Relaxed structures from a DFT study of the coincidence interface of Al3Sc(111) with Ti(0001)

They can include metastable forms and reference structures, such as a clean host or a free molecule. Learned potentials proposed many of the starting structures, and made any amorphous part.

A slab (Al33Sc11Ti48), relaxed in r2SCAN with the first 12 atoms held:
92
Lattice="8.6688 5.0049 0 -8.6688 5.0049 0 0 0 29.5068" pbc="T T F"
Ti -2.9 1.686 23.507
Ti -0.01 1.686 23.507
Ti 2.879 1.686 23.507
Ti -7.234 4.189 23.507
Ti -4.345 4.189 23.507
Ti -1.455 4.189 23.507
Ti 1.435 4.189 23.507
Ti 4.324 4.189 23.507
Ti 7.214 4.189 23.507
Ti -2.9 6.691 23.507
Ti -0.01 6.691 23.507
Ti 2.879 6.691 23.507
Al -2.972 3.301 7.046
Al -0.121 3.279 7.044
Al 5.683 3.305 7.036
Al 1.352 5.821 7.046
Al 2.759 8.302 7.044
Al 2.819 3.295 7.066
Al -4.426 5.835 7.066
Al 7.135 5.813 7.085
Al -0.088 8.313 7.085
Sc -1.537 5.81 7.18
Sc 4.242 5.81 7.18
Sc 1.349 0.803 7.256
Al -1.574 4.078 9.43
Al 2.724 6.643 9.43
Al -0.128 1.629 9.53
Al 2.801 1.641 9.547
Al 4.231 4.082 9.457
Al -0.126 6.634 9.53
Al 5.661 6.62 9.53
Al -3.038 6.664 9.457
Al 1.327 9.12 9.53
Sc -4.474 4.097 9.603
Sc 1.29 4.122 9.603
Sc 7.121 4.135 9.695
Al -2.898 5.017 11.667
Al 2.876 5.027 11.667
Sc -1.514 2.523 11.834
Sc 1.407 7.472 11.834
Sc 4.291 2.501 11.929
Al 1.391 2.49 12.03
Al -5.837 5 12.03
Al 5.672 5.016 12.081
Al 8.615 4.998 12.071
Al -1.51 7.444 12.081
Al -0.028 4.981 12.329
Al 4.279 7.531 12.329
Al -2.497 1.463 14.33
Al 2.743 1.607 14.304
Al -0.059 2.857 14.325
Al -0.002 7.152 14.33
Al 2.424 8.565 14.325
Al 5.944 3.456 14.36
Sc -2.644 5.197 14.384
Sc 3.158 5.157 14.384
Ti -0.021 0.012 16.023
Ti -4.352 2.537 16.424
Ti 0 5.008 16.424
Ti 4.356 2.539 16.464
Ti 1.496 2.527 16.611
Ti -1.484 2.564 16.639
Ti -5.753 5.072 16.611
Ti 5.702 5.062 16.629
Ti -1.455 7.447 16.629
Ti 1.458 7.478 16.639
Ti -2.892 5.034 16.994
Ti 2.892 5.024 16.994
Ti -0.005 1.579 18.73
Ti -7.325 4.247 18.73
Ti 7.304 4.24 18.731
Ti -2.972 1.74 18.857
Ti 2.953 1.728 18.873
Ti -4.424 4.126 18.925
Ti -1.36 4.169 18.941
Ti 1.341 4.151 18.925
Ti 0 6.601 18.857
Ti 2.91 6.783 18.941
Ti 4.397 4.131 18.961
Ti -2.914 6.783 18.961
Ti -0.008 0.019 21.271
Ti -4.322 2.509 21.336
Ti -1.433 2.515 21.316
Ti 1.419 2.515 21.309
Ti 4.306 2.51 21.346
Ti -5.801 5.012 21.309
Ti -2.902 5.02 21.342
Ti -0.009 5.048 21.336
Ti 2.876 5.022 21.342
Ti 5.787 5.013 21.31
Ti -1.454 7.546 21.31
Ti 1.441 7.547 21.316

A slab (Al39Sc13Ti48), relaxed in r2SCAN with the first 12 atoms held:
100
Lattice="8.6688 5.0049 0 -8.6688 5.0049 0 0 0 29.5068" pbc="T T F"
Ti -1.445 0.834 23.507
Ti 1.445 0.834 23.507
Ti -5.779 3.337 23.507
Ti -2.89 3.337 23.507
Ti 0 3.337 23.507
Ti 2.89 3.337 23.507
Ti 5.779 3.337 23.507
Ti -4.334 5.839 23.507
Ti -1.445 5.839 23.507
Ti 1.445 5.839 23.507
Ti 4.334 5.839 23.507
Ti 0 8.342 23.507
Al -0.95 1.131 5.822
Al -5.297 3.601 5.778
Al -2.363 3.587 5.806
Al 0.45 3.576 5.778
Al 3.456 3.574 5.767
Al -3.826 6.124 5.755
Al 1.952 6.183 5.763
Al -2.392 8.608 5.774
Al 0.502 8.619 5.761
Sc -6.724 6.107 5.915
Sc -0.941 6.115 5.897
Sc 4.844 6.114 5.983
Al 0.437 1.951 8.243
Al -6.746 4.413 8.233
Al -0.959 4.378 8.203
Al 4.858 4.395 8.23
Sc 1.974 4.452 8.154
Al -5.236 6.942 8.195
Al -2.411 6.952 8.225
Al 0.52 6.988 8.191
Al 3.369 6.98 8.247
Sc -3.85 4.419 8.283
Sc 7.7 4.449 8.347
Al -2.36 1.953 8.378
Al 1.947 2.716 10.409
Al 0.45 5.305 10.38
Al -2.352 5.276 10.509
Al 3.519 5.341 10.458
Al -5.308 5.268 10.567
Al -0.955 7.778 10.621
Al 0.458 0.278 10.688
Sc 4.804 2.816 10.675
Sc 1.95 7.718 10.682
Al -3.814 2.802 10.78
Al 6.325 5.302 10.903
Sc -0.862 2.848 11.038
Al 1.972 4.509 12.474
Al -3.756 5.936 12.693
Sc -0.783 5.947 12.848
Sc 1.963 1.293 12.871
Al 0.384 8.607 12.896
Al -5.348 3.607 13.107
Sc 4.528 5.972 13.171
Al -2.374 8.529 13.248
Sc -0.991 0.92 14.025
Al -2.589 3.702 14.084
Al 3.735 3.212 14.206
Al 0.244 3.473 14.184
Al 1.661 6.644 14.34
Al -2.548 6.427 14.925
Al -4.915 5.464 14.97
Al -7.217 4.415 15.084
Ti -0.781 7.983 15.677
Ti 5.645 4.77 15.927
Ti 4.065 7.587 15.903
Ti 1.51 2.16 16.218
Ti -0.198 5.224 16.245
Ti 2.69 4.826 16.265
Ti -1.692 2.471 16.457
Ti -4.322 7.344 16.819
Ti -3.074 4.809 16.911
Ti 8.353 5.161 16.935
Ti 1.504 7.356 16.925
Ti -5.789 4.966 17.317
Ti 4.34 5.748 18.372
Ti -0.086 3.399 18.572
Ti 6.013 3.47 18.657
Ti -1.329 5.969 18.743
Ti 2.858 3.309 18.81
Ti 1.513 5.686 18.918
Ti -1.546 0.991 19.046
Ti 1.31 0.994 19.039
Ti -2.906 3.292 18.989
Ti 0.116 8.37 19.011
Ti 2.981 8.147 19.082
Ti -4.156 5.952 19.199
Ti -0.019 5.014 21.249
Ti 5.758 4.991 21.232
Ti -1.516 7.473 21.205
Ti 1.446 2.565 21.266
Ti -5.804 4.987 21.307
Ti 2.881 5.041 21.294
Ti 4.387 7.456 21.285
Ti -1.396 2.475 21.356
Ti 4.323 2.556 21.377
Ti -2.854 4.961 21.396
Ti 1.4 7.475 21.394
Ti -0.05 9.973 21.385

A slab (Al42Sc14Ti48), relaxed in r2SCAN with the first 12 atoms held:
104
Lattice="8.6688 5.0049 0 -8.6688 5.0049 0 0 0 29.5068" pbc="T T F"
Ti -0.02 1.668 23.507
Ti 2.87 1.668 23.507
Ti -4.354 4.171 23.507
Ti -1.465 4.171 23.507
Ti 1.425 4.171 23.507
Ti 4.314 4.171 23.507
Ti 7.204 4.171 23.507
Ti -2.91 6.673 23.507
Ti -0.02 6.673 23.507
Ti 2.87 6.673 23.507
Ti 5.759 6.673 23.507
Ti 1.425 9.176 23.507
Al -0.02 0.144 4.704
Al -4.38 2.593 4.707
Al -1.441 2.601 4.692
Al 1.415 2.606 4.702
Al 4.324 2.606 4.702
Al -2.91 5.149 4.704
Al 2.87 5.141 4.716
Al -1.488 7.606 4.692
Al 1.45 7.598 4.707
Sc -5.799 5.112 4.857
Sc -0.022 5.117 4.85
Sc 5.761 5.117 4.85
Al -1.438 0.959 7.148
Al -5.799 3.401 7.142
Al -0.014 3.413 7.134
Al 5.753 3.413 7.134
Al -1.491 5.964 7.148
Al 1.406 0.957 7.157
Sc -2.91 3.439 7.209
Al -4.336 5.962 7.157
Al 1.45 5.958 7.169
Al 4.289 5.958 7.169
Sc -0.02 8.444 7.209
Sc 2.87 3.442 7.257
Al -7.22 4.293 9.516
Al -4.378 4.293 9.516
Al -1.452 4.308 9.496
Al 7.191 4.308 9.496
Al -2.913 1.82 9.582
Sc -0.033 1.822 9.556
Al 2.87 1.785 9.584
Al 1.436 4.288 9.577
Al 4.303 4.288 9.577
Sc -2.897 6.827 9.556
Al -0.017 6.825 9.582
Sc 2.87 6.787 9.613
Al -0.025 0.048 11.694
Al -2.905 5.053 11.694
Sc -0.056 5.072 11.855
Sc 5.795 5.072 11.855
Al 1.431 2.579 12.021
Al 4.308 2.579 12.021
Sc -5.799 5.065 11.952
Al -4.315 2.605 12.059
Al 2.87 5.082 12.058
Al 1.385 7.61 12.059
Al -1.451 2.563 12.307
Al -1.479 7.568 12.307
Al 2.87 1.84 14.305
Al 0.387 3.632 14.324
Al 5.352 3.632 14.324
Al 0.399 6.445 14.33
Al 5.34 6.445 14.33
Sc -2.929 4.711 14.403
Al 2.87 8.15 14.35
Sc -0.001 9.716 14.403
Ti 2.87 5.024 16.041
Ti -1.449 2.505 16.425
Ti -1.481 7.51 16.425
Ti -5.799 4.979 16.456
Ti 1.447 2.454 16.613
Ti -4.289 2.55 16.628
Ti -0.074 5.017 16.631
Ti 5.813 5.017 16.631
Ti -4.377 7.459 16.613
Ti 1.359 7.555 16.628
Ti -2.918 5.002 17.001
Ti 8.657 5.002 17.001
Ti 1.519 4.228 18.729
Ti 4.22 4.228 18.729
Ti 2.87 6.578 18.735
Ti -2.827 1.711 18.855
Ti -0.036 1.774 18.928
Ti -1.399 4.105 18.941
Ti -5.799 6.596 18.872
Ti -0.102 6.716 18.855
Ti -2.894 6.779 18.928
Ti -1.531 9.11 18.941
Ti -7.158 4.144 18.961
Ti -4.441 4.144 18.961
Ti -1.486 2.491 21.336
Ti 1.421 2.52 21.31
Ti 4.318 2.52 21.31
Ti -5.799 5.028 21.344
Ti -2.908 5.009 21.343
Ti -0.004 4.991 21.315
Ti 2.87 5.004 21.271
Ti 5.744 4.991 21.315
Ti 8.647 5.009 21.343
Ti -1.443 7.496 21.336
Ti 1.443 7.498 21.31
Ti 4.296 7.498 21.31

A slab (Al48Sc16Ti48), relaxed in r2SCAN with the first 12 atoms held:
112
Lattice="8.6688 5.0049 0 -8.6688 5.0049 0 0 0 29.5068" pbc="T T F"
Ti -1.442 0.838 23.507
Ti 1.447 0.838 23.507
Ti -5.777 3.341 23.507
Ti -2.887 3.341 23.507
Ti 0.002 3.341 23.507
Ti 2.892 3.341 23.507
Ti 5.782 3.341 23.507
Ti -4.332 5.843 23.507
Ti -1.442 5.843 23.507
Ti 1.447 5.843 23.507
Ti 4.337 5.843 23.507
Ti 0.002 8.346 23.507
Al -1.507 1.776 3.261
Al 1.457 1.773 3.266
Al -5.798 4.32 3.258
Al -0.021 4.333 3.257
Al 5.758 4.335 3.261
Al -4.378 6.782 3.257
Al -1.433 6.784 3.25
Al 1.407 6.791 3.257
Al 4.334 6.79 3.259
Sc -2.911 4.299 3.438
Sc 2.87 4.296 3.448
Sc -0.019 9.302 3.443
Al -2.916 2.597 5.716
Al 2.871 2.6 5.73
Al -7.215 5.142 5.726
Al -4.382 5.144 5.723
Al -1.438 5.144 5.713
Al 1.411 5.141 5.731
Al 4.334 5.145 5.732
Al 7.175 5.146 5.72
Al -0.012 7.602 5.714
Sc -0.026 2.629 5.75
Sc -2.901 7.636 5.761
Sc 2.87 7.625 5.807
Al -0.025 0.966 8.107
Al -1.477 3.48 8.117
Al 1.446 3.481 8.115
Al 4.291 3.487 8.127
Sc -5.801 5.945 8.105
Al -2.904 5.974 8.117
Sc -0.014 5.977 8.082
Sc 5.753 5.981 8.11
Al -1.451 8.488 8.125
Al -4.363 3.442 8.171
Al 2.867 5.95 8.234
Al 1.431 8.445 8.167
Al 1.346 1.861 10.333
Al -4.279 6.863 10.339
Al -1.474 1.83 10.435
Al -5.805 4.13 10.443
Al -0.022 4.283 10.374
Al 5.779 4.283 10.403
Al -1.45 6.848 10.423
Sc -2.983 4.336 10.594
Al 1.42 6.754 10.609
Al 4.31 6.766 10.623
Sc 0.066 9.338 10.601
Sc 2.87 4.217 10.931
Sc -5.815 6.002 12.547
Al 7.021 5.196 12.627
Al -1.21 5.259 12.597
Sc 0.123 2.629 12.748
Sc -3.059 7.627 12.766
Al -2.886 2.631 12.98
Sc 2.859 7.731 13.144
Al 2.88 3.38 13.985
Al -7.884 4.923 14.113
Al -3.718 4.983 14.131
Al 1.074 5.313 14.173
Al 4.691 5.334 14.181
Al -1.426 1.414 14.917
Al -1.334 3.885 14.92
Al -1.398 6.433 14.853
Al -1.583 8.885 14.891
Ti -4.041 2.69 15.91
Ti 1.144 2.641 16.038
Ti -5.785 5.289 16.062
Ti -4.07 7.653 16.063
Ti 1.204 7.675 16.089
Ti 2.882 5.341 16.311
Ti -0.009 0.107 16.79
Ti -2.894 5.133 16.777
Ti 0.058 5.186 16.844
Ti 5.709 5.196 16.833
Ti -1.429 2.556 17.232
Ti -1.473 7.558 17.197
Ti -5.761 3.532 18.367
Ti 2.89 3.501 18.495
Ti 1.519 0.971 18.766
Ti -4.389 5.976 18.798
Ti 1.512 5.978 18.899
Ti 4.282 5.976 18.901
Ti -3.095 3.408 18.993
Ti 0.213 3.399 19.001
Ti 5.574 3.401 18.99
Ti 0.222 8.382 18.971
Ti -1.453 5.667 19.13
Ti 7.239 5.661 19.138
Ti -5.777 4.955 21.185
Ti 1.483 2.466 21.288
Ti -1.454 2.572 21.284
Ti 2.892 4.958 21.265
Ti -4.368 7.472 21.292
Ti 1.484 7.475 21.313
Ti 4.295 7.473 21.304
Ti -1.437 7.579 21.284
Ti -8.616 5.023 21.38
Ti -2.94 5.025 21.385
Ti 0.047 5.024 21.389
Ti 5.735 5.021 21.391

A slab (Al36Sc12Ti48), relaxed in r2SCAN with the first 12 atoms held:
96
Lattice="8.6688 5.0049 0 -8.6688 5.0049 0 0 0 29.5068" pbc="T T F"
Ti -1.459 0.845 23.507
Ti 1.431 0.845 23.507
Ti -5.793 3.348 23.507
Ti -2.904 3.348 23.507
Ti -0.014 3.348 23.507
Ti 2.875 3.348 23.507
Ti 5.765 3.348 23.507
Ti -4.349 5.85 23.507
Ti -1.459 5.85 23.507
Ti 1.431 5.85 23.507
Ti 4.32 5.85 23.507
Ti -0.014 8.353 23.507
Al -1.459 0.857 6.957
Al -2.894 3.342 6.957
Al -0.024 3.342 6.957
Al 2.886 3.342 6.957
Al 5.755 3.342 6.957
Al -4.349 5.862 6.957
Al 1.431 5.862 6.957
Al -0.004 8.347 6.957
Al 2.865 8.347 6.957
Sc 1.431 0.845 7.118
Sc -1.459 5.85 7.118
Sc 4.32 5.85 7.118
Al -2.877 1.695 9.406
Al -0.041 1.695 9.406
Al 2.902 1.695 9.406
Al -1.459 4.151 9.406
Al 4.32 4.151 9.406
Al -2.931 6.7 9.406
Al 0.013 6.7 9.406
Al 2.848 6.7 9.406
Al 1.431 9.156 9.406
Sc -4.349 4.182 9.514
Sc 1.431 4.182 9.514
Sc 7.21 4.182 9.514
Al -4.349 2.534 11.843
Sc -1.459 2.514 11.813
Al 1.431 2.534 11.843
Sc 4.32 2.514 11.813
Al -5.775 5.006 11.843
Al -2.922 5.006 11.843
Al 0.004 5.006 11.843
Al 2.857 5.006 11.843
Al 5.783 5.006 11.843
Al 8.637 5.006 11.843
Al -1.459 7.539 11.843
Sc 1.431 7.519 11.813
Sc 1.431 0.845 14.145
Sc -1.459 5.85 14.145
Sc 4.32 5.85 14.145
Al -5.754 3.37 14.244
Al -2.943 3.37 14.244
Al 0.025 3.37 14.244
Al 2.836 3.37 14.244
Al 5.804 3.37 14.244
Al -4.349 5.805 14.244
Al 1.431 5.805 14.244
Al 7.21 5.805 14.244
Al -0.053 8.375 14.244
Ti -1.459 2.514 16.457
Ti 4.32 2.514 16.457
Ti 1.431 7.519 16.457
Ti -0.01 0.014 16.635
Ti 1.431 2.509 16.635
Ti -5.798 5.019 16.635
Ti -2.9 5.019 16.635
Ti -0.018 5.019 16.635
Ti 2.879 5.019 16.635
Ti 5.761 5.019 16.635
Ti -1.459 7.514 16.635
Ti 4.32 7.514 16.635
Ti 1.431 0.845 18.936
Ti -1.459 0.875 18.853
Ti -2.879 3.333 18.853
Ti -0.04 3.333 18.853
Ti 2.901 3.333 18.853
Ti 5.74 3.333 18.853
Ti -4.349 5.88 18.853
Ti -1.459 5.85 18.936
Ti 1.431 5.88 18.853
Ti 4.32 5.85 18.936
Ti 0.011 8.338 18.853
Ti 2.85 8.338 18.853
Ti -0.016 0.01 21.323
Ti -4.349 2.516 21.323
Ti -1.459 2.514 21.289
Ti 1.431 2.516 21.323
Ti 4.32 2.514 21.289
Ti -5.792 5.015 21.323
Ti -2.905 5.015 21.323
Ti -0.013 5.015 21.323
Ti 2.874 5.015 21.323
Ti 5.767 5.015 21.323
Ti -1.459 7.52 21.323
Ti 1.431 7.519 21.289

A slab (Al36Sc12Ti48), relaxed in r2SCAN with the first 12 atoms held:
96
Lattice="8.6688 5.0049 0 -8.6688 5.0049 0 0 0 29.5068" pbc="T T F"
Ti -2.894 1.679 23.507
Ti -0.004 1.679 23.507
Ti 2.886 1.679 23.507
Ti -7.228 4.182 23.507
Ti -4.338 4.182 23.507
Ti -1.449 4.182 23.507
Ti 1.441 4.182 23.507
Ti 4.33 4.182 23.507
Ti 7.22 4.182 23.507
Ti -2.894 6.684 23.507
Ti -0.004 6.684 23.507
Ti 2.886 6.684 23.507
Al -1.449 0.859 6.949
Al -2.882 3.341 6.949
Al -0.016 3.341 6.949
Al 2.898 3.341 6.949
Al 5.763 3.341 6.949
Al -4.338 5.864 6.949
Al 1.441 5.864 6.949
Al 0.008 8.345 6.949
Al 2.874 8.345 6.949
Sc 1.441 0.845 7.114
Sc -1.449 5.85 7.114
Sc 4.33 5.85 7.114
Al -2.867 1.694 9.4
Al -0.031 1.694 9.4
Al 2.912 1.694 9.4
Al -1.449 4.151 9.4
Al 4.33 4.151 9.4
Al -2.92 6.699 9.4
Al 0.022 6.699 9.4
Al 2.859 6.699 9.4
Al 1.441 9.156 9.4
Sc -4.338 4.182 9.504
Sc 1.441 4.182 9.504
Sc 7.22 4.182 9.504
Al -4.338 2.533 11.837
Sc -1.449 2.513 11.807
Al 1.441 2.533 11.837
Sc 4.33 2.513 11.807
Al -5.766 5.006 11.837
Al -2.911 5.006 11.837
Al 0.013 5.006 11.837
Al 2.869 5.006 11.837
Al 5.792 5.006 11.837
Al 8.648 5.006 11.837
Al -1.449 7.538 11.837
Sc 1.441 7.518 11.807
Sc 1.441 0.845 14.13
Sc -1.449 5.85 14.13
Sc 4.33 5.85 14.13
Al -5.742 3.371 14.24
Al -2.935 3.371 14.24
Al 0.038 3.371 14.24
Al 2.844 3.371 14.24
Al 5.817 3.371 14.24
Al -4.338 5.802 14.24
Al 1.441 5.802 14.24
Al 7.22 5.802 14.24
Al -0.046 8.376 14.24
Ti -1.449 2.513 16.439
Ti 4.33 2.513 16.439
Ti 1.441 7.518 16.439
Ti -0.012 0.006 16.635
Ti -4.338 2.522 16.635
Ti 1.441 2.522 16.635
Ti -5.776 5.011 16.635
Ti -2.901 5.011 16.635
Ti 0.004 5.011 16.635
Ti 2.878 5.011 16.635
Ti 5.783 5.011 16.635
Ti -1.449 7.527 16.635
Ti -2.864 1.696 18.853
Ti -0.034 1.696 18.853
Ti 2.915 1.696 18.853
Ti -1.449 4.147 18.853
Ti 4.33 4.147 18.853
Ti -4.338 4.182 18.927
Ti 1.441 4.182 18.927
Ti 7.22 4.182 18.927
Ti -2.923 6.701 18.853
Ti 0.026 6.701 18.853
Ti 2.856 6.701 18.853
Ti 1.441 9.152 18.853
Ti -0.002 0.012 21.325
Ti -4.338 2.512 21.325
Ti -1.449 2.513 21.288
Ti 1.441 2.512 21.325
Ti 4.33 2.513 21.288
Ti -5.785 5.017 21.325
Ti -2.892 5.017 21.325
Ti -0.006 5.017 21.325
Ti 2.887 5.017 21.325
Ti 5.774 5.017 21.325
Ti -1.449 7.516 21.325
Ti 1.441 7.518 21.288

A slab (Al45Sc15Ti48), relaxed in r2SCAN with the first 12 atoms held:
108
Lattice="8.6688 5.0049 0 -8.6688 5.0049 0 0 0 29.5068" pbc="T T F"
Ti -2.907 1.678 23.507
Ti -0.017 1.678 23.507
Ti 2.872 1.678 23.507
Ti -7.241 4.18 23.507
Ti -4.352 4.18 23.507
Ti -1.462 4.18 23.507
Ti 1.427 4.18 23.507
Ti 4.317 4.18 23.507
Ti 7.207 4.18 23.507
Ti -2.907 6.682 23.507
Ti -0.017 6.682 23.507
Ti 2.872 6.682 23.507
Al 1.427 0.872 4.555
Al -5.772 3.331 4.555
Al -2.932 3.331 4.555
Al 0.008 3.331 4.555
Al 2.847 3.331 4.555
Al -1.462 5.877 4.555
Al 4.317 5.877 4.555
Al -2.882 8.336 4.555
Al -0.042 8.336 4.555
Sc -1.462 0.843 4.736
Sc -4.352 5.848 4.736
Sc 1.427 5.848 4.736
Al -2.931 1.692 7.016
Al 0.007 1.692 7.016
Al 2.848 1.692 7.016
Al -4.352 4.152 7.016
Al 1.427 4.152 7.016
Al -2.883 6.697 7.016
Al -0.042 6.697 7.016
Al 2.897 6.697 7.016
Al -1.462 9.157 7.016
Sc -7.241 4.18 7.071
Sc -1.462 4.18 7.071
Sc 4.317 4.18 7.071
Al -0.02 0.011 9.416
Sc -4.352 2.512 9.412
Al -1.462 2.509 9.416
Sc 1.427 2.512 9.412
Al 4.317 2.509 9.416
Al -5.794 5.016 9.416
Al -2.909 5.016 9.416
Al -0.015 5.016 9.416
Al 2.87 5.016 9.416
Al 5.764 5.016 9.416
Sc -1.462 7.517 9.412
Al 1.427 7.514 9.416
Sc -1.462 0.843 11.795
Al 1.427 0.859 11.78
Al -5.783 3.338 11.78
Al -2.921 3.338 11.78
Al -0.003 3.338 11.78
Al 2.858 3.338 11.78
Al 5.776 3.338 11.78
Sc -4.352 5.848 11.795
Sc 1.427 5.848 11.795
Al -1.462 5.864 11.78
Al 4.317 5.864 11.78
Al -0.031 8.343 11.78
Sc -7.241 4.18 14.089
Sc -1.462 4.18 14.089
Sc 4.317 4.18 14.089
Al -2.879 1.662 14.229
Al -0.045 1.662 14.229
Al -4.352 4.212 14.229
Al 1.427 4.212 14.229
Al 7.207 4.212 14.229
Al -5.769 6.666 14.229
Al -2.935 6.666 14.229
Al 0.01 6.666 14.229
Al 2.844 6.666 14.229
Ti -4.352 2.512 16.426
Ti 1.427 2.512 16.426
Ti -1.462 7.517 16.426
Ti -1.462 2.534 16.641
Ti 4.317 2.534 16.641
Ti -8.667 5.003 16.641
Ti -5.815 5.003 16.641
Ti -2.888 5.003 16.641
Ti -0.036 5.003 16.641
Ti 2.891 5.003 16.641
Ti 5.743 5.003 16.641
Ti 1.427 7.538 16.641
Ti -2.936 1.694 18.851
Ti 0.012 1.694 18.851
Ti 2.843 1.694 18.851
Ti -4.352 4.147 18.851
Ti 1.427 4.147 18.851
Ti -7.241 4.18 18.947
Ti -1.462 4.18 18.947
Ti 4.317 4.18 18.947
Ti -2.878 6.699 18.851
Ti -0.046 6.699 18.851
Ti 2.901 6.699 18.851
Ti -1.462 9.152 18.851
Ti -0.021 0.011 21.326
Ti -4.352 2.512 21.276
Ti -1.462 2.507 21.326
Ti 1.427 2.512 21.276
Ti 4.317 2.507 21.326
Ti -5.793 5.016 21.326
Ti -2.911 5.016 21.326
Ti -0.014 5.016 21.326
Ti 2.868 5.016 21.326
Ti 5.766 5.016 21.326
Ti -1.462 7.517 21.276
Ti 1.427 7.512 21.326

A periodic cell (Al54Sc18Ti48), relaxed in r2SCAN with the first 24 atoms held:
120
Lattice="8.6688 5.0049 0 -8.6688 5.0049 0 -2.8896 1.6683 23.6332" pbc="T T T"
Al 0.042 1.654 1.096
Al -7.229 4.237 1.096
Al -1.45 4.237 1.096
Al 4.33 4.237 1.096
Al -5.83 6.659 1.096
Al -2.848 6.659 1.096
Al -0.051 6.659 1.096
Al 2.931 6.659 1.096
Al 5.728 6.659 1.096
Sc -4.339 4.183 1.211
Sc 1.44 4.183 1.211
Sc -1.45 9.188 1.211
Ti -2.883 1.688 22.34
Ti -1.45 4.17 22.34
Ti -8.685 6.693 22.34
Ti -5.772 6.693 22.34
Ti -2.906 6.693 22.34
Ti 0.007 6.693 22.34
Ti 2.873 6.693 22.34
Ti -4.339 9.175 22.34
Ti 1.44 9.175 22.34
Ti -4.339 4.183 22.541
Ti 1.44 4.183 22.541
Ti -1.45 9.188 22.541
Sc -1.45 2.515 3.522
Al 1.44 2.494 3.495
Al -8.656 5.028 3.495
Al -5.802 5.028 3.495
Al -2.876 5.028 3.495
Al -0.023 5.028 3.495
Al 2.903 5.028 3.495
Al 5.757 5.028 3.495
Sc -4.339 7.52 3.522
Al -1.45 7.499 3.495
Sc 1.44 7.52 3.522
Al 4.33 7.499 3.495
Al -1.45 0.85 5.888
Al -5.786 3.348 5.888
Al -2.892 3.348 5.888
Al -0.007 3.348 5.888
Al 2.887 3.348 5.888
Sc -7.229 5.852 5.863
Al -4.339 5.855 5.888
Sc -1.45 5.852 5.863
Al 1.44 5.855 5.888
Sc 4.33 5.852 5.863
Al -2.897 8.353 5.888
Al -0.002 8.353 5.888
Al -2.892 1.682 8.243
Al -0.007 1.682 8.243
Al -7.229 4.18 8.243
Al -1.45 4.18 8.243
Al 4.33 4.18 8.243
Al -5.781 6.687 8.243
Al -2.897 6.687 8.243
Al -0.002 6.687 8.243
Al 2.882 6.687 8.243
Sc -4.339 4.183 8.268
Sc 1.44 4.183 8.268
Sc -1.45 9.188 8.268
Al -4.339 2.536 10.636
Sc -1.45 2.515 10.609
Al 1.44 2.536 10.636
Al -5.766 5.007 10.636
Al -2.912 5.007 10.636
Al 0.013 5.007 10.636
Al 2.867 5.007 10.636
Al 5.792 5.007 10.636
Sc -4.339 7.52 10.609
Al -1.45 7.541 10.636
Sc 1.44 7.52 10.609
Al -0.023 10.012 10.636
Sc -7.229 5.852 12.92
Sc -1.45 5.852 12.92
Sc 4.33 5.852 12.92
Al -5.738 3.376 13.035
Al -2.94 3.376 13.035
Al 0.041 3.376 13.035
Al -4.339 5.798 13.035
Al 1.44 5.798 13.035
Al -5.83 8.381 13.035
Al -2.848 8.381 13.035
Al -0.051 8.381 13.035
Al -1.45 10.803 13.035
Ti -1.45 2.515 15.225
Ti -4.339 7.52 15.225
Ti 1.44 7.52 15.225
Ti -4.339 2.528 15.425
Ti -5.772 5.011 15.425
Ti -2.906 5.011 15.425
Ti 0.007 5.011 15.425
Ti 2.873 5.011 15.425
Ti -7.229 7.533 15.425
Ti -1.45 7.533 15.425
Ti -2.883 10.016 15.425
Ti -0.016 10.016 15.425
Ti -2.869 1.696 17.644
Ti -1.45 4.154 17.644
Ti -8.699 6.701 17.644
Ti -5.759 6.701 17.644
Ti -2.92 6.701 17.644
Ti 0.021 6.701 17.644
Ti 2.86 6.701 17.644
Ti -4.339 9.159 17.644
Ti 1.44 9.159 17.644
Ti -4.339 4.183 17.757
Ti 1.44 4.183 17.757
Ti -1.45 9.188 17.757
Ti -1.45 2.515 20.009
Ti -4.339 7.52 20.009
Ti 1.44 7.52 20.009
Ti -4.339 2.544 20.122
Ti -5.759 5.003 20.122
Ti -2.92 5.003 20.122
Ti 0.021 5.003 20.122
Ti 2.86 5.003 20.122
Ti -7.229 7.549 20.122
Ti -1.45 7.549 20.122
Ti -2.869 10.008 20.122
Ti -0.03 10.008 20.122
